Relaxed structures from a DFT study of these cases:
- bis(cyclopentadienyl)dimethylhafnium adsorbed on a full inhibitor layer of aniline (bound by aniline → C6H6N* + ½ H2; 2.0 per nm²) on bare W(110)
- the reaction [C6H5N]H* + HfCp2Me2 → [C6H5N]Hf(C5H5)2Me* + CH4 (HfCp2Me2 = bis(cyclopentadienyl)dimethylhafnium) at a full inhibitor layer of aniline (bound by aniline → C6H6N* + ½ H2; 2.0 per nm²) on bare W(110)
- the reaction HfCp2Me2 → Hf(C5H5)2Me* + Me* (HfCp2Me2 = bis(cyclopentadienyl)dimethylhafnium) at a full inhibitor layer of aniline (bound by aniline → C6H6N* + ½ H2; 2.0 per nm²) on bare W(110)
- bis(cyclopentadienyl)dimethylhafnium adsorbed on a full inhibitor layer of aniline (bound by aniline → C6H6N* + ½ H2; 2.0 per nm²), less one molecule per cell, on bare W(110)
- the reaction HfCp2Me2 → Hf(C5H5)2Me* + Me* (HfCp2Me2 = bis(cyclopentadienyl)dimethylhafnium) at a full inhibitor layer of aniline (bound by aniline → C6H6N* + ½ H2; 2.0 per nm²), less one molecule per cell, on bare W(110)

They can include metastable forms and reference structures, such as a clean host or a free molecule. Learned potentials proposed many of the starting structures, and made any amorphous part.

A slab (C30H34HfN3W84), relaxed in r2SCAN+rVV10 with the first 42 atoms held:
152
Lattice="12.9382 0 0 -5.9863 11.47 0 0 0 27.5" pbc="T T F"
W 3.862 0.273 6
W 11.586 0.819 6
W 6.373 1.365 6
W 1.159 1.912 6
W 8.883 2.458 6
W 3.669 3.004 6
W -1.545 3.55 6
W 6.179 4.096 6
W 0.965 4.643 6
W 8.69 5.189 6
W 3.476 5.735 6
W -1.738 6.281 6
W 5.986 6.827 6
W 0.772 7.374 6
W 8.497 7.92 6
W 3.283 8.466 6
W -1.931 9.012 6
W 5.793 9.558 6
W 0.579 10.104 6
W -4.635 10.651 6
W 3.09 11.197 6
W 0 0 8.235
W 7.724 0.546 8.235
W 2.51 1.092 8.235
W 10.235 1.639 8.235
W 5.021 2.185 8.235
W -0.193 2.731 8.235
W 7.531 3.277 8.235
W 2.317 3.823 8.235
W 10.042 4.37 8.235
W 4.828 4.916 8.235
W -0.386 5.462 8.235
W 7.338 6.008 8.235
W 2.124 6.554 8.235
W -3.09 7.101 8.235
W 4.635 7.647 8.235
W -0.579 8.193 8.235
W 7.145 8.739 8.235
W 1.931 9.285 8.235
W -3.283 9.832 8.235
W 4.441 10.378 8.235
W -0.772 10.924 8.235
W 6.376 1.34 10.444
W 8.872 2.476 10.439
W -1.715 6.273 10.445
W 3.853 0.261 10.5
W 11.59 0.834 10.477
W 1.174 1.907 10.506
W 3.689 3.008 10.508
W -1.562 3.546 10.478
W 6.182 4.082 10.467
W 0.942 4.63 10.451
W 8.692 5.215 10.457
W 3.479 5.723 10.478
W 5.964 6.814 10.486
W 0.78 7.389 10.458
W 8.479 7.947 10.45
W 3.297 8.484 10.475
W -1.956 8.995 10.481
W 5.794 9.58 10.493
W 0.572 10.085 10.472
W -4.638 10.666 10.478
W 3.097 11.199 10.481
W 7.51 3.277 12.532
W 7.68 0.537 12.581
W -0.429 5.453 12.634
W 2.147 6.579 12.565
W -3.1 7.005 12.619
W 7.155 8.719 12.597
W -0.736 10.87 12.601
W 2.564 1.053 12.712
W 10.162 1.653 12.697
W 5.04 2.134 12.686
W 2.235 3.922 12.713
W 10.081 4.375 12.7
W 7.374 5.969 12.652
W 4.685 7.633 12.656
W -0.519 8.154 12.655
W 1.982 9.28 12.715
W 4.49 10.372 12.676
W 0.026 0.028 12.756
W -0.185 2.756 12.75
W 4.959 4.887 12.825
W -3.276 9.865 12.797
N 3.771 1.856 14.406
N 9.962 3.099 14.449
N -0.544 6.895 14.398
C 8.663 7.141 14.541
C 3.786 3.271 14.637
C 2.605 5.438 14.569
C 3.988 6.056 14.571
C -1.83 7.466 14.603
C -4.419 8.624 14.589
C 10.95 2.135 14.735
C 5.506 11.171 14.724
C 10.476 0.76 14.798
C 2.522 3.974 14.821
C -2.955 6.575 14.764
H 4.039 7.133 14.831
H 2.673 9.862 14.829
C 0.342 1.422 14.888
C -0.594 2.529 14.906
H 9.084 2.89 14.918
H 7.82 6.539 14.919
C -1.972 8.903 14.867
C 12.88 0.047 14.961
C 5.035 3.887 15.013
H 7.544 8.964 14.97
C -3.288 9.451 14.997
H 0.91 9.476 15.028
C 5.111 5.29 15.082
H 1.839 5.981 15.135
H 0.144 7.151 15.102
H 5.222 10.181 15.085
H 4.152 1.306 15.171
H 1.352 1.627 15.222
H -2.807 5.598 15.21
H 9.565 0.55 15.349
H 5.863 3.265 15.339
H 2.167 8.224 15.404
C 1.916 9.287 15.418
H -1.148 9.412 15.356
H 7.403 0.819 15.466
H -0.377 3.401 15.517
H 5.961 5.787 15.528
H -5.393 10.824 15.472
H 1.827 3.609 15.573
H -3.436 10.331 15.61
H 4.574 8.673 16.311
H -0.795 11.122 16.372
C 7.182 0.631 16.512
C 5.996 0.029 16.986
C 4.206 8.876 17.307
C 7.993 0.932 17.63
H 8.966 1.4 17.603
H -0.624 8.627 17.624
Hf 1.912 9.909 17.567
H 4.875 10.969 17.665
H 3.164 6.984 17.825
H 0.633 7.411 17.895
C 4.355 10.09 18.018
C 3.469 7.981 18.108
C 0.32 8.431 18.145
C 0.074 11.436 18.395
C 7.296 0.52 18.797
H -0.676 11.014 19.045
H 0.088 8.426 19.217
C 3.173 8.629 19.33
C 3.724 9.929 19.279
H 7.639 0.631 19.814
H 2.61 8.207 20.148
H 3.681 10.667 20.064

A slab (C30H34HfN3W84), relaxed in r2SCAN+rVV10 with the first 42 atoms held:
152
Lattice="12.9382 0 0 -5.9863 11.47 0 0 0 27.5" pbc="T T F"
W 3.862 0.273 6
W 11.586 0.819 6
W 6.373 1.365 6
W 1.159 1.912 6
W 8.883 2.458 6
W 3.669 3.004 6
W -1.545 3.55 6
W 6.179 4.096 6
W 0.965 4.643 6
W 8.69 5.189 6
W 3.476 5.735 6
W -1.738 6.281 6
W 5.986 6.827 6
W 0.772 7.374 6
W 8.497 7.92 6
W 3.283 8.466 6
W -1.931 9.012 6
W 5.793 9.558 6
W 0.579 10.104 6
W -4.635 10.651 6
W 3.09 11.197 6
W 0 0 8.235
W 7.724 0.546 8.235
W 2.51 1.092 8.235
W 10.235 1.639 8.235
W 5.021 2.185 8.235
W -0.193 2.731 8.235
W 7.531 3.277 8.235
W 2.317 3.823 8.235
W 10.042 4.37 8.235
W 4.828 4.916 8.235
W -0.386 5.462 8.235
W 7.338 6.008 8.235
W 2.124 6.554 8.235
W -3.09 7.101 8.235
W 4.635 7.647 8.235
W -0.579 8.193 8.235
W 7.145 8.739 8.235
W 1.931 9.285 8.235
W -3.283 9.832 8.235
W 4.441 10.378 8.235
W -0.772 10.924 8.235
W 6.377 1.34 10.444
W 8.872 2.476 10.438
W -1.715 6.274 10.446
W 3.853 0.261 10.5
W 11.589 0.834 10.476
W 1.174 1.907 10.506
W 3.689 3.008 10.508
W -1.562 3.547 10.478
W 6.183 4.082 10.466
W 0.941 4.629 10.451
W 8.692 5.215 10.459
W 3.478 5.722 10.479
W 5.964 6.814 10.486
W 0.78 7.388 10.458
W 8.479 7.947 10.45
W 3.296 8.484 10.476
W -1.956 8.995 10.479
W 5.794 9.58 10.492
W 0.573 10.085 10.473
W -4.638 10.666 10.477
W 3.097 11.2 10.48
W 7.511 3.277 12.532
W 7.681 0.537 12.582
W -0.429 5.453 12.635
W 2.147 6.577 12.565
W -3.1 7.007 12.621
W 7.153 8.719 12.595
W -0.736 10.871 12.602
W 2.565 1.052 12.714
W 10.162 1.655 12.694
W 5.04 2.134 12.688
W 2.236 3.92 12.713
W 10.083 4.375 12.701
W 7.374 5.969 12.653
W 4.683 7.634 12.656
W -0.519 8.153 12.654
W 1.983 9.282 12.714
W 4.489 10.372 12.678
W 0.027 0.028 12.756
W -0.185 2.755 12.751
W 4.962 4.888 12.823
W -3.276 9.866 12.794
N 3.773 1.851 14.41
N 9.964 3.098 14.449
N -0.54 6.896 14.398
C 8.669 7.139 14.546
C 3.789 3.265 14.643
C 2.61 5.433 14.568
C 3.992 6.053 14.57
C -1.825 7.47 14.607
C -4.413 8.622 14.584
C 10.951 2.132 14.732
C 5.505 11.168 14.721
C 10.476 0.757 14.794
C 2.526 3.97 14.821
C -2.949 6.576 14.769
H 4.041 7.129 14.832
C 0.343 1.417 14.889
C -0.592 2.525 14.908
H 9.086 2.889 14.918
H 7.825 6.54 14.928
C -1.969 8.906 14.873
H 2.681 9.836 14.852
C 12.879 0.041 14.96
C 5.039 3.882 15.012
H 7.545 8.962 14.952
C -3.286 9.452 14.998
H 0.913 9.475 15.046
C 5.116 5.286 15.08
H 1.843 5.976 15.132
H 0.15 7.153 15.101
H 5.22 10.178 15.081
H 4.159 1.299 15.171
H 1.352 1.62 15.226
H -2.797 5.599 15.213
H 9.563 0.547 15.341
H 5.869 3.261 15.335
H 2.152 8.205 15.416
C 1.916 9.271 15.439
H -1.146 9.419 15.36
H 7.342 0.756 15.472
H -0.377 3.394 15.523
H 5.966 5.782 15.526
H -5.396 10.818 15.474
H 1.828 3.606 15.571
H -3.438 10.335 15.605
H 4.589 8.667 16.302
C 7.17 0.593 16.532
H -0.817 11.089 16.515
C 6.006 0.007 17.077
C 4.227 8.856 17.302
H 9.008 1.379 17.517
C 8.037 0.913 17.602
Hf 1.939 9.891 17.59
H -0.604 8.633 17.664
H 4.908 10.939 17.691
H 3.181 6.959 17.795
H 0.641 7.403 17.93
C 4.385 10.057 18.032
C 3.491 7.95 18.093
C 0.34 8.426 18.182
C 0.155 11.444 18.483
C 7.396 0.533 18.81
H -0.564 11.041 19.179
H 0.112 8.424 19.254
C 3.204 8.579 19.326
C 3.76 9.878 19.293
H 7.789 0.667 19.806
H 2.645 8.146 20.141
H 3.726 10.602 20.092

A slab (C30H34HfN3W84), relaxed in r2SCAN+rVV10 with the first 42 atoms held:
152
Lattice="12.9382 0 0 -5.9863 11.47 0 0 0 27.5" pbc="T T F"
W 3.862 0.273 6
W 11.586 0.819 6
W 6.373 1.365 6
W 1.159 1.912 6
W 8.883 2.458 6
W 3.669 3.004 6
W -1.545 3.55 6
W 6.179 4.096 6
W 0.965 4.643 6
W 8.69 5.189 6
W 3.476 5.735 6
W -1.738 6.281 6
W 5.986 6.827 6
W 0.772 7.374 6
W 8.497 7.92 6
W 3.283 8.466 6
W -1.931 9.012 6
W 5.793 9.558 6
W 0.579 10.104 6
W -4.635 10.651 6
W 3.09 11.197 6
W 0 0 8.235
W 7.724 0.546 8.235
W 2.51 1.092 8.235
W 10.235 1.639 8.235
W 5.021 2.185 8.235
W -0.193 2.731 8.235
W 7.531 3.277 8.235
W 2.317 3.823 8.235
W 10.042 4.37 8.235
W 4.828 4.916 8.235
W -0.386 5.462 8.235
W 7.338 6.008 8.235
W 2.124 6.554 8.235
W -3.09 7.101 8.235
W 4.635 7.647 8.235
W -0.579 8.193 8.235
W 7.145 8.739 8.235
W 1.931 9.285 8.235
W -3.283 9.832 8.235
W 4.441 10.378 8.235
W -0.772 10.924 8.235
W 8.862 2.467 10.449
W 8.689 5.214 10.447
W 8.488 7.957 10.441
W 3.858 0.261 10.511
W 11.588 0.832 10.473
W 6.379 1.339 10.466
W 1.172 1.898 10.479
W 3.686 3.006 10.47
W -1.562 3.545 10.471
W 6.174 4.081 10.461
W 0.962 4.639 10.475
W 3.476 5.73 10.466
W -1.706 6.272 10.455
W 5.975 6.835 10.458
W 0.782 7.367 10.482
W 3.284 8.47 10.489
W -1.944 8.998 10.495
W 5.785 9.583 10.486
W 0.576 10.094 10.484
W -4.64 10.66 10.471
W 3.101 11.212 10.473
W 2.545 1.08 12.628
W 7.506 3.33 12.553
W 2.352 3.825 12.648
W -0.421 5.443 12.643
W 7.379 5.975 12.602
W -3.102 7 12.597
W 7.136 8.726 12.585
W 1.945 9.337 12.605
W 7.637 0.534 12.676
W 10.181 1.653 12.687
W 5.024 2.128 12.718
W -0.187 2.739 12.73
W 10.07 4.359 12.702
W 4.922 4.95 12.672
W 4.66 7.672 12.698
W -0.499 8.152 12.687
W 4.468 10.39 12.678
W -0.778 10.861 12.694
W 0.017 0.009 12.755
W 2.162 6.548 12.759
W -3.288 9.87 12.815
N 3.47 2.712 14.291
C 6.847 2.103 14.358
N 10.027 3.106 14.439
N -0.634 6.871 14.393
C 8.58 7.109 14.482
C 3.548 4.137 14.552
C -1.923 7.435 14.604
C 8.424 8.591 14.569
H 7.423 1.182 14.72
C 11.043 2.159 14.68
C 2.305 4.904 14.736
C -3.042 6.538 14.737
C 5.526 11.176 14.741
C 10.535 0.797 14.78
H 5.857 2.03 14.838
H 7.333 3 14.811
C 4.822 4.752 14.847
C 4.884 6.19 14.835
H 7.745 6.481 14.843
C 3.675 6.987 14.804
C 0.391 1.409 14.874
C -0.506 2.548 14.896
C 2.379 6.337 14.944
C -2.076 8.866 14.885
C 12.906 0.04 14.957
H 9.208 2.921 15.007
H 7.447 8.925 14.956
C -3.389 9.405 15.008
H 3.099 2.201 15.091
H 0.043 7.033 15.129
H 1.393 1.584 15.249
H 1.439 4.403 15.155
H 10.031 5.561 15.189
H 3.728 7.978 15.24
H 5.233 10.207 15.152
H 5.614 4.192 15.321
H 5.766 6.644 15.266
H -1.247 9.409 15.329
H 9.629 0.663 15.36
H 3.028 10.205 15.351
H 3.816 0.38 15.538
H 0.842 8.798 15.487
H -5.374 10.815 15.473
H -0.302 3.377 15.569
H -3.554 10.273 15.629
H 1.703 6.774 15.67
C 1.304 9.262 16.348
C 2.492 10.032 16.274
C 4.194 0.53 16.542
H 4.783 2.691 16.596
Hf 6.609 0.111 16.868
H 8.901 1.859 16.943
C 4.724 1.732 17.087
H 7.447 2.821 17.242
H -1.993 9.974 17.445
C 7.93 1.86 17.452
C -1.668 10.998 17.539
C 2.785 10.523 17.559
C 0.863 9.273 17.687
H 3.617 11.157 17.823
H -0.008 8.769 18.075
C 5.162 1.471 18.403
C 1.755 10.092 18.436
H 8.159 1.852 18.524
C 4.919 0.112 18.684
H 5.626 2.185 19.065
H 1.699 10.294 19.495
H -0.844 11.075 19.609

A slab (C30H34HfN3W84), relaxed in r2SCAN+rVV10 with the first 42 atoms held:
152
Lattice="12.9382 0 0 -5.9863 11.47 0 0 0 27.5" pbc="T T F"
W 3.862 0.273 6
W 11.586 0.819 6
W 6.373 1.365 6
W 1.159 1.912 6
W 8.883 2.458 6
W 3.669 3.004 6
W -1.545 3.55 6
W 6.179 4.096 6
W 0.965 4.643 6
W 8.69 5.189 6
W 3.476 5.735 6
W -1.738 6.281 6
W 5.986 6.827 6
W 0.772 7.374 6
W 8.497 7.92 6
W 3.283 8.466 6
W -1.931 9.012 6
W 5.793 9.558 6
W 0.579 10.104 6
W -4.635 10.651 6
W 3.09 11.197 6
W 0 0 8.235
W 7.724 0.546 8.235
W 2.51 1.092 8.235
W 10.235 1.639 8.235
W 5.021 2.185 8.235
W -0.193 2.731 8.235
W 7.531 3.277 8.235
W 2.317 3.823 8.235
W 10.042 4.37 8.235
W 4.828 4.916 8.235
W -0.386 5.462 8.235
W 7.338 6.008 8.235
W 2.124 6.554 8.235
W -3.09 7.101 8.235
W 4.635 7.647 8.235
W -0.579 8.193 8.235
W 7.145 8.739 8.235
W 1.931 9.285 8.235
W -3.283 9.832 8.235
W 4.441 10.378 8.235
W -0.772 10.924 8.235
W 8.862 2.468 10.449
W 8.689 5.214 10.447
W 8.488 7.957 10.44
W 3.858 0.261 10.511
W 11.587 0.832 10.474
W 6.378 1.338 10.467
W 1.172 1.898 10.478
W 3.686 3.006 10.471
W -1.562 3.545 10.472
W 6.174 4.08 10.461
W 0.961 4.639 10.475
W 3.476 5.73 10.466
W -1.706 6.272 10.456
W 5.975 6.835 10.458
W 0.782 7.367 10.482
W 3.283 8.469 10.489
W -1.944 8.999 10.495
W 5.785 9.583 10.486
W 0.576 10.094 10.484
W -4.64 10.66 10.47
W 3.1 11.211 10.473
W 2.544 1.079 12.627
W 7.506 3.329 12.552
W 2.352 3.825 12.649
W -0.421 5.444 12.645
W 7.379 5.974 12.601
W -3.103 7 12.596
W 7.136 8.726 12.585
W 1.947 9.336 12.603
W 7.639 0.534 12.675
W 10.18 1.653 12.687
W 5.023 2.129 12.719
W -0.187 2.74 12.731
W 10.069 4.358 12.703
W 4.922 4.951 12.672
W 4.66 7.671 12.699
W -0.5 8.153 12.684
W 4.467 10.388 12.677
W -0.778 10.86 12.699
W 0.016 0.01 12.755
W 2.161 6.548 12.757
W -3.289 9.871 12.814
N 3.47 2.716 14.291
C 6.845 2.101 14.357
N 10.024 3.105 14.44
N -0.635 6.874 14.392
C 8.579 7.112 14.48
C 3.547 4.141 14.553
C -1.924 7.438 14.602
C 8.422 8.593 14.569
H 7.421 1.183 14.721
C 11.041 2.159 14.681
C 2.304 4.906 14.736
C -3.043 6.542 14.737
C 5.527 11.176 14.738
C 10.534 0.796 14.779
H 5.854 2.022 14.833
H 7.325 2.997 14.814
C 4.822 4.757 14.845
C 4.881 6.196 14.832
H 7.744 6.482 14.84
C 3.671 6.99 14.804
C 0.39 1.411 14.874
C -0.509 2.549 14.897
C 2.377 6.339 14.944
C -2.076 8.869 14.883
C 12.905 0.042 14.957
H 9.203 2.917 15.005
H 7.445 8.927 14.957
C -3.391 9.408 15.006
H 3.096 2.206 15.091
H 0.042 7.045 15.127
H 5.235 10.205 15.144
H 1.392 1.588 15.247
H 1.438 4.404 15.155
H 10.031 5.564 15.187
H 3.722 7.982 15.239
H 5.613 4.198 15.323
H 5.763 6.651 15.263
H -1.249 9.41 15.333
H 9.627 0.66 15.358
H 0.884 8.828 15.352
H 3.778 0.391 15.541
H 3.081 10.219 15.455
H -5.375 10.818 15.474
H -0.303 3.378 15.57
H -3.557 10.275 15.626
H 1.697 6.777 15.666
C 1.283 9.244 16.269
C 2.477 10.004 16.324
C 4.159 0.537 16.544
H 4.797 2.684 16.585
Hf 6.562 0.066 16.87
H 8.907 1.752 16.969
C 4.715 1.731 17.082
H 7.473 2.754 17.224
C 7.926 1.783 17.454
H -2.081 9.995 17.462
C -1.729 11.01 17.549
C 0.744 9.19 17.573
C 2.682 10.42 17.652
H -0.154 8.672 17.87
H 3.496 11.03 18.009
C 5.144 1.469 18.401
C 1.591 9.954 18.428
H 8.128 1.782 18.532
C 4.871 0.117 18.689
H 5.625 2.176 19.058
H 1.465 10.092 19.49
H -0.907 11.082 19.62

A slab (C30H34HfN3W84), relaxed in r2SCAN+rVV10 with the first 42 atoms held:
152
Lattice="12.9382 0 0 -5.9863 11.47 0 0 0 27.5" pbc="T T F"
W 3.862 0.273 6
W 11.586 0.819 6
W 6.373 1.365 6
W 1.159 1.912 6
W 8.883 2.458 6
W 3.669 3.004 6
W -1.545 3.55 6
W 6.179 4.096 6
W 0.965 4.643 6
W 8.69 5.189 6
W 3.476 5.735 6
W -1.738 6.281 6
W 5.986 6.827 6
W 0.772 7.374 6
W 8.497 7.92 6
W 3.283 8.466 6
W -1.931 9.012 6
W 5.793 9.558 6
W 0.579 10.104 6
W -4.635 10.651 6
W 3.09 11.197 6
W 0 0 8.235
W 7.724 0.546 8.235
W 2.51 1.092 8.235
W 10.235 1.639 8.235
W 5.021 2.185 8.235
W -0.193 2.731 8.235
W 7.531 3.277 8.235
W 2.317 3.823 8.235
W 10.042 4.37 8.235
W 4.828 4.916 8.235
W -0.386 5.462 8.235
W 7.338 6.008 8.235
W 2.124 6.554 8.235
W -3.09 7.101 8.235
W 4.635 7.647 8.235
W -0.579 8.193 8.235
W 7.145 8.739 8.235
W 1.931 9.285 8.235
W -3.283 9.832 8.235
W 4.441 10.378 8.235
W -0.772 10.924 8.235
W 8.871 2.475 10.446
W 8.484 7.946 10.444
W 3.869 0.276 10.508
W 11.59 0.834 10.475
W 6.365 1.342 10.462
W 1.178 1.905 10.485
W 3.691 3.002 10.485
W -1.561 3.548 10.478
W 6.171 4.06 10.468
W 0.957 4.632 10.48
W 8.691 5.21 10.455
W 3.468 5.728 10.451
W -1.71 6.272 10.46
W 5.975 6.825 10.455
W 0.769 7.368 10.476
W 3.281 8.476 10.475
W -1.948 8.996 10.49
W 5.789 9.591 10.471
W 0.57 10.09 10.475
W -4.636 10.656 10.467
W 3.097 11.212 10.474
W 7.504 3.284 12.535
W 7.681 0.529 12.609
W 2.539 1.081 12.614
W 4.86 4.949 12.649
W 7.36 5.963 12.621
W -3.101 7.001 12.611
W 4.694 7.703 12.614
W 7.152 8.724 12.58
W 1.963 9.307 12.617
W -0.759 10.918 12.621
W 10.16 1.66 12.701
W -0.175 2.724 12.736
W 2.3 3.813 12.731
W 10.089 4.365 12.711
W -0.404 5.455 12.657
W 2.178 6.54 12.696
W -0.506 8.178 12.69
W 4.449 10.389 12.701
W 6.952 11.457 12.734
W -3.282 9.838 12.801
W 5.023 2.212 12.975
N -0.59 6.904 14.407
N 10.03 3.086 14.46
C 4.074 6.363 14.514
C 8.614 7.076 14.5
C -1.888 7.444 14.622
C 8.45 8.557 14.562
C 11.022 2.113 14.712
C 4.144 3.873 14.715
C -2.997 6.522 14.741
C 10.515 0.747 14.8
C 0.394 1.342 14.809
C 4.853 5.143 14.785
C 2.639 6.428 14.843
H 4.62 7.301 14.775
C 5.51 11.135 14.762
C -0.51 2.49 14.88
C 2.677 3.878 14.881
C 1.976 5.146 14.858
H 7.769 6.465 14.872
C -2.069 8.861 14.936
H 7.463 8.881 14.93
C 6.905 11.456 14.941
H 7.545 1.566 15.042
N 4.871 2.674 14.96
H 9.174 2.892 14.971
C -3.384 9.386 15.015
H 1.419 1.507 15.125
H 0.106 7.153 15.105
H 0.962 5.113 15.241
H -2.841 5.549 15.196
H 5.202 10.162 15.151
H 5.789 5.184 15.328
H -0.045 10.981 15.325
H 9.598 0.573 15.352
H -1.259 9.395 15.418
H -5.381 10.757 15.438
H 2.267 3.096 15.512
H 2.292 7.228 15.491
H -0.272 3.305 15.56
H -3.564 10.267 15.612
C 7.279 1.123 16
C 6.389 0.043 16.151
H 3.529 0.142 16.177
H 6.012 7.612 16.49
H 2.481 1.321 16.97
Hf 5.219 2.102 16.973
H 3.619 4.903 16.994
C 3.419 0.768 17.067
C 7.638 1.583 17.288
C 6.437 8.03 17.403
H 6.385 9.117 17.36
H 8.303 2.405 17.51
H 6.262 5.071 17.486
H 7.478 7.722 17.491
C 0.211 11.29 17.534
C 4.17 4.314 17.707
H 3.32 0.113 17.937
C 5.565 4.396 17.96
H -0.426 10.539 17.974
C 6.976 0.761 18.236
H 5.869 7.67 18.258
H 2.6 3.026 18.601
C 3.632 3.336 18.563
C 5.869 3.492 19
H 7.037 0.854 19.309
C 4.683 2.813 19.354
H 6.845 3.331 19.429
H 4.591 2.031 20.092

A slab (C29H30HfN3W84), relaxed in r2SCAN+rVV10 with the first 42 atoms held:
147
Lattice="12.9382 0 0 -5.9863 11.47 0 0 0 27.5" pbc="T T F"
W 3.862 0.273 6
W 11.586 0.819 6
W 6.373 1.365 6
W 1.159 1.912 6
W 8.883 2.458 6
W 3.669 3.004 6
W -1.545 3.55 6
W 6.179 4.096 6
W 0.965 4.643 6
W 8.69 5.189 6
W 3.476 5.735 6
W -1.738 6.281 6
W 5.986 6.827 6
W 0.772 7.374 6
W 8.497 7.92 6
W 3.283 8.466 6
W -1.931 9.012 6
W 5.793 9.558 6
W 0.579 10.104 6
W -4.635 10.651 6
W 3.09 11.197 6
W 0 0 8.235
W 7.724 0.546 8.235
W 2.51 1.092 8.235
W 10.235 1.639 8.235
W 5.021 2.185 8.235
W -0.193 2.731 8.235
W 7.531 3.277 8.235
W 2.317 3.823 8.235
W 10.042 4.37 8.235
W 4.828 4.916 8.235
W -0.386 5.462 8.235
W 7.338 6.008 8.235
W 2.124 6.554 8.235
W -3.09 7.101 8.235
W 4.635 7.647 8.235
W -0.579 8.193 8.235
W 7.145 8.739 8.235
W 1.931 9.285 8.235
W -3.283 9.832 8.235
W 4.441 10.378 8.235
W -0.772 10.924 8.235
W 8.872 2.475 10.448
W 8.483 7.945 10.443
W 3.871 0.275 10.509
W 11.589 0.832 10.475
W 6.368 1.343 10.464
W 1.178 1.905 10.478
W 3.695 3.002 10.484
W -1.563 3.548 10.473
W 6.167 4.06 10.477
W 0.957 4.635 10.469
W 8.688 5.209 10.454
W 3.474 5.729 10.455
W -1.711 6.272 10.458
W 5.973 6.822 10.461
W 0.77 7.371 10.473
W 3.284 8.478 10.477
W -1.947 8.997 10.49
W 5.788 9.586 10.473
W 0.57 10.092 10.479
W -4.635 10.655 10.463
W 3.098 11.211 10.477
W 7.508 3.278 12.541
W 7.678 0.529 12.616
W 2.533 1.084 12.613
W 7.363 5.963 12.623
W -3.101 6.998 12.607
W 4.693 7.695 12.626
W 7.153 8.717 12.582
W 1.964 9.313 12.626
W -0.755 10.923 12.638
W 10.161 1.66 12.708
W -0.174 2.725 12.719
W 2.296 3.83 12.7
W 10.096 4.361 12.714
W 4.861 4.951 12.688
W -0.402 5.455 12.65
W 2.171 6.556 12.683
W -0.505 8.18 12.689
W 4.448 10.39 12.707
W -5.975 11.446 12.717
W -3.283 9.838 12.789
W 5 2.203 12.976
N 10.127 3.088 14.449
N -0.589 6.892 14.396
C 8.62 7.095 14.505
C 4.048 6.353 14.554
C -1.882 7.437 14.615
C -4.472 8.579 14.57
C 0.489 1.321 14.746
C 11.138 2.126 14.664
C 4.038 3.861 14.723
C -2.997 6.527 14.742
C 10.601 0.763 14.78
C 2.575 3.9 14.84
C 4.78 5.108 14.843
C 1.907 5.185 14.812
C 2.604 6.448 14.835
H 4.612 7.27 14.834
C 5.58 11.139 14.763
C -0.396 2.491 14.857
N 4.714 2.626 14.936
H 7.768 6.49 14.873
C -2.037 8.859 14.894
C -5.964 11.445 14.927
H 1.53 1.463 15.035
H 9.313 2.899 15.025
H 7.488 8.905 14.958
C -3.346 9.405 14.994
H 7.324 3.691 15.121
H 0.107 7.144 15.093
H 0.888 5.167 15.182
H -2.851 5.554 15.199
H 5.26 10.172 15.155
H 7.677 1.04 15.338
H -1.213 9.399 15.346
H 9.717 0.634 15.393
H 2.117 3.127 15.437
H 5.702 5.131 15.41
H -5.312 10.738 15.408
H 2.255 7.253 15.476
H -0.155 3.281 15.565
H -3.495 10.293 15.592
H -0.166 11.141 15.851
C 7.434 3.129 16.047
C 7.639 1.738 16.164
H -1.843 11.209 16.429
C -0.806 11.432 16.694
Hf 5.329 2.176 16.908
H 2.123 1.953 17.085
C 7.31 3.664 17.35
H 3.135 4.451 17.25
C 7.667 1.413 17.543
H 7.147 4.703 17.596
H -0.542 10.806 17.552
C 2.92 2.283 17.732
C 3.445 3.594 17.828
H 7.793 0.424 17.953
C 7.477 2.601 18.272
C 3.609 1.466 18.656
H 3.443 0.413 18.815
C 4.461 3.582 18.809
H 5.049 4.432 19.119
C 4.559 2.266 19.322
H 7.436 2.688 19.346
H 5.244 1.926 20.084
